Relaxed surfaces of ThSe2 (Pnma)

Miller indices refer to the conventional cell with roughly a = 7.6 Å, b = 4.4 Å, c = 9.1 Å. A slab's termination, or an adsorbate's site, needn't be the most stable one. Unless it was free, the lattice is the bulk crystal's, which may come from another functional.

A (011) slab (24 Se and 12 Th atoms), relaxed in r2SCAN+rVV10:
36
Lattice="7.6002 0 0 0 10.0967 0 0 0 26.8755" pbc="T T F"
Se 0.631 0.33 7.949
Se 3.169 5.379 7.949
Se 5.05 2.414 8.453
Se 6.35 7.462 8.453
Th 2.186 2.549 9.175
Th 1.614 7.598 9.175
Th 5.366 5.008 9.82
Th 6.034 10.057 9.82
Se 0.713 4.961 10.057
Se 3.087 10.01 10.057
Se 0.041 1.877 11.303
Se 3.759 6.925 11.303
Se 3.545 3.282 11.743
Se 0.255 8.33 11.743
Se 5.018 0.147 12.637
Se 6.382 5.195 12.637
Th 2.098 0.462 12.913
Th 1.702 5.51 12.913
Th 5.898 2.646 13.962
Th 5.503 7.694 13.962
Se 1.218 2.961 14.239
Se 2.582 8.009 14.239
Se 4.055 4.874 15.132
Se 7.345 9.922 15.132
Se 3.841 1.231 15.572
Se 7.559 6.279 15.572
Se 6.887 3.195 16.818
Se 4.513 8.243 16.818
Th 2.234 3.147 17.055
Th 1.566 8.196 17.055
Th 5.986 0.558 17.7
Th 5.414 5.606 17.7
Se 1.25 0.694 18.423
Se 2.55 5.742 18.423
Se 4.431 2.777 18.926
Se 6.969 7.825 18.926

A (100) slab (16 Se and 8 Th atoms), relaxed in r2SCAN+rVV10:
24
Lattice="4.4269 0 0 0 9.0745 0 0 0 31.2607" pbc="T T F"
Se 3.32 6.105 8.043
Se 1.107 9.025 8.766
Th 1.107 6.01 9.781
Th 3.32 1 10.204
Se 3.32 3.829 10.481
Se 3.32 7.547 11.642
Se 1.107 1.515 12.212
Se 1.107 5.149 12.757
Th 3.32 3.445 13.616
Th 1.107 7.9 13.837
Se 3.32 0.629 14.55
Se 3.32 6.007 15.377
Se 1.107 3.068 15.883
Se 1.107 8.446 16.711
Th 3.32 1.175 17.424
Th 1.107 5.63 17.645
Se 3.32 3.925 18.503
Se 3.32 7.56 19.048
Se 1.107 1.528 19.619
Se 1.107 5.246 20.78
Th 1.107 8.074 21.057
Th 3.32 3.065 21.48
Se 3.32 0.049 22.495
Se 1.107 2.97 23.218

A (001) slab (16 Se and 8 Th atoms), relaxed in r2SCAN+rVV10:
24
Lattice="4.4269 0 0 0 7.6002 0 0 0 32.2167" pbc="T T F"
Se 1.107 7.371 7.629
Se 3.32 2.759 8.314
Th 3.32 5.727 8.499
Th 1.107 1.858 10.082
Se 1.107 4.763 10.079
Se 3.32 7.466 10.789
Se 3.32 3.698 12.406
Th 1.107 5.727 12.852
Se 1.107 1.154 13.052
Se 3.32 6.626 14.521
Th 3.32 1.966 14.87
Se 1.107 4.084 15.38
Se 1.107 0.284 16.837
Th 3.32 5.766 17.347
Se 3.32 2.826 17.695
Se 1.107 4.954 19.165
Th 1.107 1.927 19.365
Se 3.32 7.498 19.81
Se 3.32 3.666 21.428
Se 1.107 0.963 22.137
Th 1.107 5.658 22.135
Th 3.32 1.927 23.718
Se 3.32 6.559 23.903
Se 1.107 3.571 24.588

A (010) slab (24 Se and 12 Th atoms), relaxed in r2SCAN+rVV10:
36
Lattice="7.6002 0 0 0 9.0745 0 0 0 26.6872" pbc="T T F"
Se 6.768 5.4 7.315
Se 2.968 8.212 7.315
Se 7.267 1.398 7.878
Se 3.467 3.139 7.878
Th 1.946 5.626 8.161
Th 5.746 7.986 8.161
Th 1.919 1.082 9.736
Th 5.719 3.456 9.736
Se 4.812 0.674 10.147
Se 1.012 3.863 10.147
Se 4.163 6.091 10.07
Se 0.363 7.521 10.07
Se 7.387 1.458 12.186
Se 3.587 3.08 12.186
Se 6.534 5.173 12.164
Se 2.734 8.438 12.164
Th 1.879 5.644 12.398
Th 5.679 7.968 12.398
Th 1.922 1.106 14.289
Th 5.722 3.431 14.289
Se 4.867 0.636 14.523
Se 1.067 3.901 14.523
Se 4.014 5.995 14.501
Se 0.213 7.617 14.501
Se 6.589 5.211 16.54
Se 2.789 8.401 16.54
Se 7.237 1.553 16.618
Se 3.437 2.984 16.618
Th 1.881 5.619 16.951
Th 5.681 7.993 16.951
Th 1.854 1.088 18.527
Th 5.654 3.449 18.527
Se 4.133 5.935 18.809
Se 0.333 7.677 18.809
Se 4.633 0.863 19.373
Se 0.833 3.674 19.373
